Relaxed structures: amorphous SiO2/HfO2 with an oxide layer of 50% Ag and 50% W

Each slab has the added oxide between SiO2 below and HfO2 above. Learned potentials melted, quenched and relaxed it. DFT then relaxed only its middle, for up to 12 steps.

A slab (Ag4Hf24O110Si24W4), relaxed in r2SCAN:
166
Lattice="10.5 0 0 0 10.5 0 0 0 30" pbc="T T F"
O 3.287 2.171 5.441
O 3.533 9.895 5.385
O 1.272 0.677 5.473
O 3.229 7.18 5.734
O 9.991 2.781 5.827
Si 2.821 0.724 5.988
O 2.45 4.68 5.951
O 5.011 3.895 6.128
O 9.232 0.253 6.177
Si 0.002 1.269 6.234
O 7.404 2.807 6.284
Si 3.462 3.5 6.347
Si 3.416 8.642 6.415
Si 2.376 6.126 6.645
Si 8.826 3.444 6.755
O 0.836 6.633 6.807
O 8.62 5.064 6.854
Si 6.089 3.212 7.132
O 1.993 8.897 7.211
O 4.726 8.61 7.348
O 7.237 9.408 7.302
O 6.768 6.92 7.548
Si 8.752 9.887 7.476
O 3.221 0.674 7.594
O 9.786 8.64 7.649
Si 0.744 7.982 7.738
O 0.48 1.343 7.794
O 3.233 3.182 7.947
O 5.498 1.942 7.954
Si 7.53 5.58 7.97
Si 6.188 8.374 7.966
O 6.457 4.384 8.183
O 3.021 6.167 8.16
O 9.069 2.975 8.297
Si 3.953 1.817 8.496
O 8.807 0.345 8.795
Si 9.789 1.639 8.854
O 8.453 5.771 9.281
O 1.081 7.566 9.271
Si 2.289 6.489 9.585
O 6.265 8.376 9.602
O 3.79 1.695 10.09
O 10.107 2.125 10.388
O 1.673 5.293 10.424
O 3.454 7.226 10.42
O 6.164 5.784 10.571
Si 7.803 5.548 10.741
Si 6.382 7.398 10.92
O 3.663 9.771 10.906
Ag 2.055 3.31 11.092
O 8.347 4.143 11.301
Si 3.747 0.771 11.441
O 7.915 7.04 11.489
Si 9.282 2.843 11.643
Si 3.782 8.292 11.566
O 5.345 8.002 11.993
O 2.41 1.197 12.275
O 5.027 1.045 12.362
O 8.421 1.711 12.378
Ag 1.193 6.191 12.378
O 10.399 3.441 12.654
O 2.819 8.174 12.833
O 0.093 0.708 13.399
O 8.68 9.313 13.478
Si 1.638 1.066 13.752
W 8.742 0.501 13.89
Si 5.348 0.806 13.946
O 6.933 0.794 14.207
Ag 0.106 8.48 14.174
Si 0.286 3.516 14.251
O 1.621 2.579 14.359
O 0.651 5.104 14.376
O 4.887 9.819 14.381
O 2.209 10.426 14.726
O 4.741 2.06 14.753
Hf 3.417 8.461 14.783
O 1.735 7.299 15.1
O 9.674 3.116 15.32
O 4.376 6.702 15.339
O 9.078 0.586 15.648
Si 0.846 6.077 15.69
O 9.98 6.688 16.234
Si 4.648 2.465 16.352
Ag 6.243 9.669 16.401
O 4.332 4.065 16.488
O 3.375 9.188 16.621
O 1.587 5.121 16.779
O 3.464 1.456 16.868
W 4.787 5.958 16.951
O 0.759 9.332 17.002
O 0.862 1.365 17.066
O 6.003 2.012 17.133
Hf 9.581 2.033 17.101
O 6.492 5.316 17.127
W 2.22 0.031 17.151
O 8.007 8.74 17.549
O 5.372 7.555 17.618
Hf 9.832 8.091 17.68
O 0.127 3.626 18.247
O 3.477 5.969 18.339
O 8.716 0.666 18.457
O 8.287 3.165 18.608
W 1.498 4.771 18.634
O 2.714 3.454 18.817
O 0.814 6.565 18.821
O 5.943 10.169 18.823
O 8.568 6.626 18.856
O 2.614 10.35 18.851
Hf 6.731 1.586 19.005
Hf 7.185 4.936 19.018
Hf 6.77 8.263 19.175
O 5.788 3.572 19.437
O 10.252 8.637 19.667
O 5.959 6.312 19.802
O 0.138 1.464 20.343
Hf 9.616 3.118 20.322
Hf 4 6.88 20.313
Hf 4.14 10.241 20.289
Hf 9.428 10.412 20.263
O 5.294 1.424 20.422
Hf 4.015 3.085 20.366
O 0.454 4.763 20.388
Hf 9.862 6.607 20.363
O 5.221 8.532 20.502
O 2.907 1.495 20.841
O 8.057 1.567 20.774
O 3.116 5.043 20.778
O 8.362 4.951 20.758
O 2.803 8.44 20.773
O 8 8.689 20.75
O 4.072 3.265 22.409
O 9.324 3.259 22.425
O 4.072 6.766 22.405
O 9.324 6.762 22.426
O 4.071 10.268 22.409
O 9.322 10.258 22.423
O 1.546 3.265 22.607
O 6.798 3.268 22.614
O 1.543 6.764 22.603
O 6.8 6.769 22.614
O 1.544 10.262 22.604
O 6.796 10.271 22.616
Hf 2.663 1.514 22.89
Hf 7.914 1.518 22.91
Hf 2.662 5.017 22.89
Hf 7.915 5.017 22.91
Hf 2.662 8.514 22.887
Hf 7.914 8.52 22.908
Hf 0.083 3.261 24.005
Hf 5.324 3.268 23.997
Hf 0.082 6.762 24.004
Hf 5.324 6.769 23.994
Hf 0.082 10.26 24.003
Hf 5.323 10.27 23.997
O 1.233 1.511 24.422
O 4.033 1.521 24.366
O 6.474 1.521 24.432
O 9.291 1.511 24.378
O 1.23 5.016 24.422
O 4.031 5.022 24.364
O 6.471 5.019 24.427
O 9.287 5.01 24.383
O 1.231 8.509 24.422
O 4.031 8.519 24.361
O 6.471 8.521 24.428
O 9.287 8.518 24.382

A slab (Ag4Hf24O110Si24W4), relaxed in r2SCAN:
166
Lattice="10.5 0 0 0 10.5 0 0 0 30" pbc="T T F"
O 6.418 1.572 5.448
O 4.098 6.416 5.449
O 6.151 4.342 5.474
O 1.29 6.825 5.493
O 8.534 3.008 5.621
O 9.166 7.465 5.593
O 7.341 9.453 5.755
O 0.769 2.7 6.02
Si 6.956 3.012 6.017
O 6.619 6.899 6.025
O 4.811 10.078 6.013
O 10.021 4.987 6.083
Si 5.498 5.743 6.081
Si 6.309 0.128 6.207
Si 10.364 6.546 6.223
Si 2.75 7.057 6.188
Si 7.791 7.989 6.308
Si 9.867 3.431 6.428
O 2.774 8.665 6.419
O 2.642 0.963 6.478
Si 3.431 10.082 6.842
Si 2.055 2.389 6.976
O 3.116 3.634 6.996
O 5.06 5.32 7.588
O 2.64 6.227 7.582
O 6.863 2.955 7.651
O 6.517 0.387 7.792
O 10.346 6.828 7.834
Si 3.524 4.917 7.941
O 8.091 8.083 7.915
O 9.66 3.035 8.003
O 3.594 10.123 8.448
O 1.585 2.335 8.534
Si 6.589 1.735 8.678
Si 9.029 7.041 8.755
O 8.13 5.674 8.928
Si 0.213 2.903 9.237
O 5.106 1.923 9.368
O 3.367 4.638 9.499
O 7.561 1.342 9.905
Si 3.27 9.598 9.965
O 0.158 4.3 10.094
O 9.737 7.702 10.068
O 1.75 9.028 10.11
O 5.944 4.386 10.176
Si 7.225 5.374 10.242
O 10.332 1.789 10.284
O 6.565 6.847 10.537
O 4.324 8.435 10.5
Si 4.41 4.521 10.717
Si 0.292 8.713 10.826
O 3.499 0.452 10.893
Si 4.575 1.696 10.889
O 9.967 10.051 11.053
O 8.236 4.671 11.28
Si 5.201 7.31 11.287
Si 7.277 0.757 11.41
O 4.001 3.123 11.451
Si 9.85 4.501 11.523
O 4.341 5.931 11.554
O 7.195 9.644 11.621
Si 10.029 1.053 11.674
O 5.823 1.322 11.852
O 8.521 1.27 12.277
O 10.289 5.829 12.268
O 0.592 8.172 12.324
O 10.155 3.255 12.473
O 5.787 7.83 12.742
O 0.626 1.076 12.871
Si 7.228 8.689 12.937
O 8.508 7.709 12.954
Si 10.062 7.178 13.114
Ag 2.615 10.491 13.364
W 0.511 2.614 14.175
O 1.246 4.26 14.34
Ag 4.379 7.023 14.293
O 7.149 9.486 14.349
O 4.563 9.98 14.328
O 10.46 6.953 14.637
O 1.746 1.695 15.073
O 1.937 9.1 15.078
O 9.601 2.577 15.183
O 3.079 6.219 15.636
W 5.719 9.843 15.616
Hf 1.288 5.803 15.668
O 4.546 3.823 16.384
O 5.515 8.247 16.373
O 10.143 10.184 16.394
W 1.209 9.257 16.628
O 4.827 0.545 16.742
O 7.194 0.124 16.811
Ag 8.778 3.813 16.852
Ag 2.726 2.022 17.034
O 0.765 4.594 17.206
O 1.02 7.462 17.2
O 6.653 5.525 17.28
O 6.791 2.738 17.633
O 2.324 10.145 17.628
W 5.557 4.103 17.722
O 8.047 8.265 17.873
Hf 8.786 10.055 17.889
Hf 6.37 7.4 18.248
Hf 5.939 0.881 18.415
O 9.732 2.388 18.743
O 4.63 5.426 18.805
O 10.464 9.204 18.844
O 4.749 2.497 18.891
O 5.36 9.221 18.902
Hf 0.539 3.878 19.023
O 9.615 5.651 19.071
Hf 0.543 7.052 19.174
O 7.755 0.627 19.372
O 2.099 2.761 19.355
O 1.745 5.542 19.798
O 7.043 6.699 19.946
O 2.29 8.179 19.904
O 7.423 3.702 20.334
Hf 8.738 2.153 20.43
Hf 3.969 9.266 20.373
Hf 3.542 2.142 20.503
Hf 3.607 5.771 20.479
O 2.453 0.256 20.556
Hf 8.322 5.402 20.591
Hf 0.811 9.614 20.595
O 4.946 0.594 20.806
O 10.094 0.618 21.032
O 9.998 3.882 20.969
O 4.626 7.456 21.007
O 10.373 7.674 20.979
O 4.307 4.003 21.059
O 3.509 2.268 22.633
O 8.759 2.267 22.636
O 3.509 5.77 22.634
O 8.759 5.768 22.636
O 3.51 9.267 22.633
O 8.759 9.266 22.635
O 0.786 2.265 22.836
O 6.038 2.267 22.831
O 0.787 5.764 22.834
O 6.038 5.766 22.83
O 0.787 9.265 22.833
O 6.037 9.267 22.83
Hf 4.926 0.518 23.118
Hf 10.176 0.513 23.12
Hf 4.926 4.017 23.116
Hf 10.175 4.014 23.122
Hf 4.925 7.516 23.116
Hf 10.175 7.514 23.121
Hf 2.262 2.264 24.221
Hf 7.511 2.265 24.221
Hf 2.262 5.763 24.221
Hf 7.512 5.766 24.221
Hf 2.263 9.263 24.22
Hf 7.511 9.266 24.22
O 1.117 0.513 24.646
O 3.559 0.516 24.59
O 6.366 0.517 24.643
O 8.808 0.515 24.593
O 1.117 4.014 24.649
O 3.557 4.016 24.589
O 6.366 4.017 24.644
O 8.807 4.017 24.595
O 1.119 7.514 24.645
O 3.559 7.517 24.592
O 6.367 7.517 24.642
O 8.808 7.517 24.595

A slab (Ag4Hf24O110Si24W4), relaxed in r2SCAN:
166
Lattice="10.5 0 0 0 10.5 0 0 0 30" pbc="T T F"
O 2.559 4.74 5.413
O 4.433 6.752 5.427
O 5.259 4.156 5.483
O 10.474 4.151 5.75
Si 4.066 5.213 5.861
O 2.59 8.597 5.86
O 5.133 9.379 5.923
O 5.955 1.586 5.968
O 10.284 9.016 6.138
O 7.864 3.404 6.161
Si 6.244 3.152 6.347
Si 4.122 8.143 6.266
Si 1.242 4.993 6.365
O 0.971 6.608 6.396
O 7.634 10.082 6.424
Si 6.064 0.06 6.581
Si 1.165 8.214 6.567
Si 9.262 3.897 6.825
Si 8.955 9.348 7.063
O 3.843 5.244 7.46
O 9.126 5.378 7.467
O 8.441 7.936 7.637
O 5.896 3.523 7.893
O 1.379 4.453 7.916
O 4.256 7.725 7.864
O 9.848 2.943 8.039
O 5.434 0.229 8.081
O 1.408 8.662 8.1
O 6.817 6.023 8.241
Si 8.358 6.497 8.317
O 9.446 10.3 8.277
Si 3.867 6.323 8.654
Si 0.545 3.571 9.014
Si 6.134 4.733 8.954
Si 5.64 1.041 9.424
O 7.237 1.44 9.374
O 2.484 6.552 9.381
Si 8.297 0.114 9.502
O 7.392 9.35 9.479
O 4.337 2.071 9.64
O 1.604 2.516 9.647
Si 1.704 7.955 9.551
O 4.854 5.527 9.659
O 8.756 6.391 9.877
O 0.106 4.602 10.185
O 6.888 4.188 10.277
O 0.441 7.433 10.412
Si 2.933 2.133 10.496
O 2.64 8.846 10.518
Ag 6.545 7.914 10.633
O 5.347 0.054 10.667
Si 10.112 6.067 10.69
O 8.962 0.418 10.986
O 2.564 0.766 11.286
O 3.187 3.172 11.727
Si 6.737 4.765 11.799
Si 2.747 9.771 11.829
O 6.751 6.344 12.007
Si 5.433 0.115 12.254
O 9.957 5.924 12.302
Si 8.481 0.16 12.517
O 5.416 4.208 12.531
O 8.006 4.186 12.637
O 4.174 9.63 12.656
O 6.918 10.178 12.721
O 5.134 1.606 12.785
Si 4.382 3.035 12.812
O 1.588 9.365 12.88
Ag 5.079 7.151 12.976
O 9.405 9.407 13.058
Si 9.133 5.04 13.381
O 8.75 1.426 13.481
Si 0.324 9.527 13.84
O 3.845 3.206 14.324
O 9.932 4.077 14.367
O 8.523 6.238 14.424
O 3.585 7.29 14.416
O 0.352 0.281 14.806
O 0.232 8.173 14.846
Hf 9.975 2.089 14.896
O 1.448 2.597 15.06
O 2.15 5.238 15.548
W 9.188 7.506 15.538
O 7.996 8.701 15.827
W 2.853 3.257 15.912
W 3.51 6.422 15.915
O 7.045 4.354 16.255
O 4.277 4.634 16.414
O 5.447 6.697 16.437
O 3.502 1.862 16.839
O 9.556 2.24 16.821
Ag 10.493 4.668 16.809
O 9.603 6.836 17.149
O 2.785 7.539 17.09
W 6.008 5.127 17.372
O 1.939 3.586 17.584
Ag 6.343 8.518 17.714
O 5.416 3.693 18.498
O 7.276 5.702 18.593
O 1.034 0.868 18.749
Hf 9.673 1.917 18.754
Hf 2.642 2.106 18.806
O 4.35 6.022 18.807
O 7.925 0.731 18.861
O 0.998 8.639 18.857
O 1.132 6.131 19.008
O 4.535 8.797 19.043
O 4.53 1.235 19.131
O 8.167 8.434 19.088
Hf 9.952 7.445 19.242
Hf 2.906 7.473 19.194
O 8.168 3.23 19.303
Hf 6.402 2.078 19.417
O 0.279 3.261 19.719
O 2.936 3.612 20.169
Hf 1.211 4.776 20.42
Hf 4.589 4.83 20.377
Hf 7.782 4.866 20.424
Hf 8.2 9.914 20.414
Hf 1.031 10.008 20.382
Hf 4.321 10.16 20.422
O 9.633 5.881 20.713
O 2.702 8.854 20.734
O 9.732 0.782 20.761
O 2.654 0.889 20.824
O 9.907 8.741 20.835
O 6.304 0.467 20.86
O 6.186 3.437 20.871
O 2.89 6.102 20.919
O 6.227 6.051 20.962
O 1.001 4.882 22.546
O 4.502 4.882 22.547
O 8.003 4.881 22.545
O 1.002 10.13 22.548
O 4.501 10.131 22.548
O 8.004 10.131 22.548
O 1.002 2.156 22.74
O 4.502 2.157 22.742
O 8 2.157 22.74
O 1.001 7.408 22.738
O 4.502 7.408 22.741
O 8.002 7.407 22.74
Hf 2.751 1.042 23.031
Hf 6.251 1.042 23.031
Hf 9.75 1.042 23.03
Hf 2.751 6.293 23.029
Hf 6.251 6.293 23.029
Hf 9.751 6.292 23.028
Hf 1.002 3.628 24.129
Hf 4.502 3.628 24.13
Hf 8.002 3.629 24.129
Hf 1.002 8.878 24.13
Hf 4.503 8.878 24.131
Hf 8.003 8.878 24.131
O 2.751 4.922 24.503
O 6.253 4.921 24.502
O 9.751 4.922 24.503
O 2.752 10.172 24.506
O 6.252 10.171 24.505
O 9.753 10.172 24.505
O 2.752 2.481 24.555
O 6.251 2.48 24.558
O 9.751 2.481 24.552
O 2.751 7.73 24.555
O 6.252 7.73 24.556
O 9.752 7.73 24.554

A slab (Ag4Hf24O110Si24W4), relaxed in r2SCAN:
166
Lattice="10.5 0 0 0 10.5 0 0 0 30" pbc="T T F"
O 8.712 0.802 5.481
O 3.571 0.845 5.648
O 0.924 1.578 5.596
O 3.072 6.178 5.637
O 9.361 3.34 5.723
O 2.744 3.464 5.737
O 8.337 8.736 5.923
O 6.132 10.405 5.88
O 0.664 5.128 6.045
Si 9.87 1.815 6.061
O 8.807 6.131 6.133
O 4.128 8.732 6.107
Si 2.43 1.911 6.165
Si 7.721 10.218 6.225
Si 2.249 4.91 6.285
Si 4.583 10.281 6.406
Si 9.651 4.77 6.467
Si 3.612 7.319 6.693
Si 8.448 7.494 6.963
O 4.711 6.505 7.572
O 9.931 1.533 7.665
O 7.008 7.413 7.657
O 2.352 7.602 7.703
O 2.51 1.845 7.792
O 7.852 10.403 7.837
O 2.392 4.998 7.91
O 4.439 0.126 8.009
O 9.295 4.494 8.04
O 9.434 7.773 8.241
O 7.606 2.42 8.333
O 6.715 4.896 8.421
Si 6.062 6.389 8.432
Si 8.604 1.15 8.518
Si 2.115 6.365 8.742
Si 3.667 1.329 8.811
Si 7.96 3.932 8.792
O 4.771 2.489 9.187
O 0.675 6.365 9.417
Si 10.209 7.643 9.62
O 0.643 8.98 9.845
O 3.172 6.728 9.908
O 5.894 6.915 9.928
O 2.867 0.415 9.974
O 9.036 0.864 10.041
O 8.356 3.972 10.361
O 2.976 4.016 10.516
Si 4.441 3.334 10.639
Si 1.722 9.92 10.658
O 9.169 7.219 10.773
O 0.491 4.048 10.99
O 5.464 4.538 10.978
Si 5.702 6.124 11.313
O 0.793 0.489 11.452
Si 9.707 0.893 11.531
Si 9.482 3.879 11.528
Si 2.985 7.155 11.453
O 2.568 8.762 11.543
Si 1.89 4.446 11.664
O 4.354 2.343 11.96
O 1.947 6.048 12.042
O 4.454 6.839 12.101
O 9.445 2.377 12.153
O 7.032 6.312 12.155
Si 8.618 6.606 12.186
O 8.994 10.294 12.432
O 9.259 5.145 12.527
Ag 4.5 10.247 12.518
O 2.242 3.578 12.976
O 8.91 7.784 13.23
O 6.654 9.395 13.178
Si 3.6 2.772 13.42
Si 8.268 9.268 13.422
O 3.121 1.377 14.142
O 4.539 3.647 14.344
O 0.537 0.042 14.545
O 4.529 8.979 14.487
Ag 4.507 5.93 14.579
O 6.529 7.145 14.911
O 2.605 7.057 15.006
O 8.182 9.562 15.005
W 6.091 9.393 15.138
W 1.933 0.554 15.414
O 5.852 0.516 15.677
O 8.927 6.334 16.023
O 2.628 9.634 16.118
Ag 4.618 3.372 16.465
W 7.326 6.703 16.478
W 1.849 7.205 16.575
Ag 9.335 10.249 16.664
O 1.338 1.564 16.775
O 0.497 8.338 16.847
O 6.455 5.172 16.907
O 1.276 5.54 16.933
O 6.455 8.559 16.884
O 2.711 7.507 18.174
O 7.685 6.964 18.446
O 4.938 3.361 18.648
O 7.488 0.004 18.697
O 10.179 3.346 18.707
O 2.21 3.362 18.67
O 10.195 10.431 18.697
O 7.427 3.313 18.777
O 2.195 10.419 18.775
O 4.997 10.433 18.799
Hf 0.901 4.953 18.906
O 5.193 6.899 18.861
Hf 1.08 1.658 18.958
Hf 6.287 5.077 19.023
O 0.035 6.882 18.98
Hf 0.986 8.784 19.032
Hf 6.281 8.762 18.996
Hf 6.298 1.631 19.156
O 2.497 5.336 20.142
Hf 3.58 3.434 20.199
Hf 8.952 6.914 20.225
Hf 3.71 6.973 20.221
Hf 8.859 3.374 20.253
Hf 3.589 10.408 20.25
Hf 8.859 10.432 20.26
O 7.756 5.232 20.393
O 7.748 8.621 20.4
O 2.484 1.688 20.487
O 2.46 8.579 20.47
O 7.697 1.63 20.622
O 10.254 1.64 20.659
O 4.99 1.709 20.703
O 4.992 5.073 20.674
O 10.246 5.055 20.69
O 5.004 8.697 20.697
O 10.248 8.753 20.695
O 3.845 3.401 22.359
O 9.099 3.419 22.358
O 3.85 6.89 22.364
O 9.102 6.919 22.357
O 3.844 10.414 22.368
O 9.097 10.408 22.366
O 6.374 3.41 22.546
O 6.375 6.907 22.548
O 1.122 3.412 22.56
O 1.129 6.913 22.557
O 1.123 10.41 22.573
O 6.369 10.411 22.562
Hf 5.253 1.662 22.848
Hf 0.009 5.165 22.844
Hf 5.254 5.157 22.842
Hf 5.261 8.656 22.846
Hf 0.01 1.662 22.851
Hf 0.009 8.66 22.855
Hf 2.594 3.408 23.947
Hf 7.838 3.414 23.939
Hf 2.593 6.904 23.949
Hf 7.843 6.91 23.939
Hf 7.841 10.412 23.947
Hf 2.594 10.408 23.956
O 3.884 1.661 24.325
O 9.129 1.668 24.313
O 3.883 5.148 24.319
O 9.13 5.169 24.309
O 3.885 8.652 24.313
O 9.133 8.661 24.322
O 1.443 1.663 24.381
O 6.691 1.667 24.372
O 1.44 5.162 24.377
O 6.689 5.161 24.368
O 1.445 8.654 24.386
O 6.694 8.658 24.37

A slab (Ag4Hf24O110Si24W4), relaxed in r2SCAN:
166
Lattice="10.5 0 0 0 10.5 0 0 0 30" pbc="T T F"
O 4.519 5.859 5.345
O 4.384 8.617 5.447
O 6.736 7.377 5.484
O 4.951 3.143 5.68
O 8.844 5.83 5.822
O 5.227 0.574 5.882
Si 5.155 7.275 5.868
O 8.979 3.137 6.021
O 2.621 10.382 6.134
O 0.638 4.596 6.279
Si 4.517 4.554 6.336
Si 8.043 7.101 6.419
Si 4.161 9.939 6.353
O 8.569 0.456 6.527
Si 9.541 4.578 6.538
O 9.036 8.365 6.481
O 1.422 2.11 6.589
Si 5.426 1.963 6.697
Si 8.461 1.982 7.043
O 3.075 4.313 7.029
Si 1.624 3.633 7.143
Si 1.598 0.597 7.17
O 6.899 2.22 7.262
Si 9.264 9.726 7.317
O 5.689 4.797 7.443
O 0.322 10.137 7.362
O 5.017 7.252 7.494
O 7.51 6.721 7.916
O 4.37 9.854 7.993
O 4.508 1.939 8.05
O 9.303 4.631 8.171
Si 6.006 6.187 8.215
O 9.339 2.092 8.424
O 2.257 0.732 8.648
O 1.1 3.578 8.696
Si 3.866 0.668 8.834
O 8.564 9.489 8.785
Si 10.008 3.449 9.056
O 5.626 6.077 9.789
Ag 1.083 7.212 10.129
O 3.17 7.199 10.161
O 9.531 7.386 10.204
Si 8.868 8.822 10.234
O 4.356 0.635 10.362
O 6.114 2.793 10.566
O 9.824 3.52 10.645
Si 4.424 6.521 10.835
O 7.391 8.827 10.969
O 9.832 9.82 11.161
Si 5.117 1.825 11.271
Ag 7.064 4.551 11.288
Ag 2.855 9.207 11.261
O 4.047 5.211 11.75
O 5.159 7.591 11.838
O 3.773 2.558 11.896
O 1.625 4.115 11.885
Si 0.018 4.032 12.019
O 9.961 5.529 12.241
Si 6.653 8.095 12.187
Si 3.177 3.978 12.299
O 5.821 0.969 12.467
O 7.533 6.732 12.526
Si 10.246 9.574 12.701
O 1.344 9.593 13.027
Si 9.085 6.615 13.053
O 10.099 2.99 13.184
O 9.669 8.118 13.186
O 6.502 9.121 13.465
O 9.637 0.324 13.582
Si 5.578 10.454 13.669
O 4.027 10.021 13.795
O 3.213 3.942 13.965
Si 10.257 1.717 14.165
O 1.302 1.458 14.55
O 8.973 5.877 14.483
Hf 2.306 10.275 14.703
O 5.904 0.84 15.047
O 5.173 5.406 15.396
O 2.553 6.155 15.355
O 9.377 2.047 15.521
W 3.19 4.469 15.709
Si 9.002 6.273 16.027
O 1.665 8.867 15.963
O 9.88 7.589 16.215
O 3.609 0.61 16.291
O 1.688 3.875 16.409
O 7.417 6.702 16.372
O 4.375 3.119 16.529
W 5.202 1.269 16.717
O 4.539 7.693 16.736
O 9.458 5.03 16.931
W 5.711 6.252 16.855
O 8.448 9.997 16.899
O 7.236 1.895 17.037
Hf 2.559 7.335 17.006
O 0.195 0.527 17.176
W 8.959 1.337 17.187
Hf 10.443 9.068 17.363
O 3.709 5.454 17.492
O 5.777 10.288 17.553
O 6.072 4.815 17.953
O 1.276 6.219 18.039
Hf 0.405 4.524 18.212
O 9.608 2.625 18.503
O 1.765 8.76 18.494
O 6.212 7.522 18.616
Hf 7.283 9.31 18.605
O 5.157 2.102 18.67
O 9.159 8.286 18.817
Hf 4.269 3.998 18.887
O 2.232 3.45 18.991
O 8.556 0.446 19.117
Ag 7.708 4.316 19.349
O 9.735 5.326 19.733
O 4.79 5.429 20.148
O 6.26 10.03 20.15
O 3.462 0.416 20.3
O 0.777 0.455 20.297
Hf 2.099 9.335 20.329
Hf 9.312 1.689 20.435
Hf 9.37 7.109 20.429
Hf 5.45 1.253 20.497
Hf 2.129 2.032 20.463
Hf 5.487 7.189 20.464
O 7.402 2.431 20.85
O 4.005 2.879 20.911
O 7.476 7.735 20.925
O 3.831 8.237 20.876
O 0.362 2.921 20.993
O 0.476 8.176 20.969
O 2.174 1.592 22.607
O 5.667 1.589 22.608
O 9.161 1.589 22.609
O 2.171 6.848 22.582
O 5.664 6.843 22.586
O 9.163 6.844 22.583
O 2.171 4.118 22.792
O 5.666 4.116 22.803
O 9.167 4.115 22.798
O 2.173 9.375 22.78
O 5.676 9.373 22.783
O 9.171 9.373 22.781
Hf 0.419 3.003 23.09
Hf 3.918 3 23.094
Hf 7.416 3.002 23.096
Hf 0.422 8.258 23.061
Hf 3.923 8.255 23.062
Hf 7.421 8.255 23.065
Hf 2.174 0.334 24.185
Hf 5.673 0.334 24.187
Hf 9.171 0.334 24.186
Hf 2.17 5.596 24.171
Hf 5.667 5.596 24.178
Hf 9.168 5.596 24.173
O 0.418 6.888 24.532
O 3.916 6.888 24.54
O 7.416 6.888 24.541
O 0.42 1.629 24.56
O 3.92 1.628 24.569
O 7.416 1.63 24.57
O 0.421 4.448 24.607
O 3.915 4.446 24.615
O 7.419 4.448 24.613
O 0.423 9.686 24.599
O 3.924 9.684 24.599
O 7.425 9.685 24.604
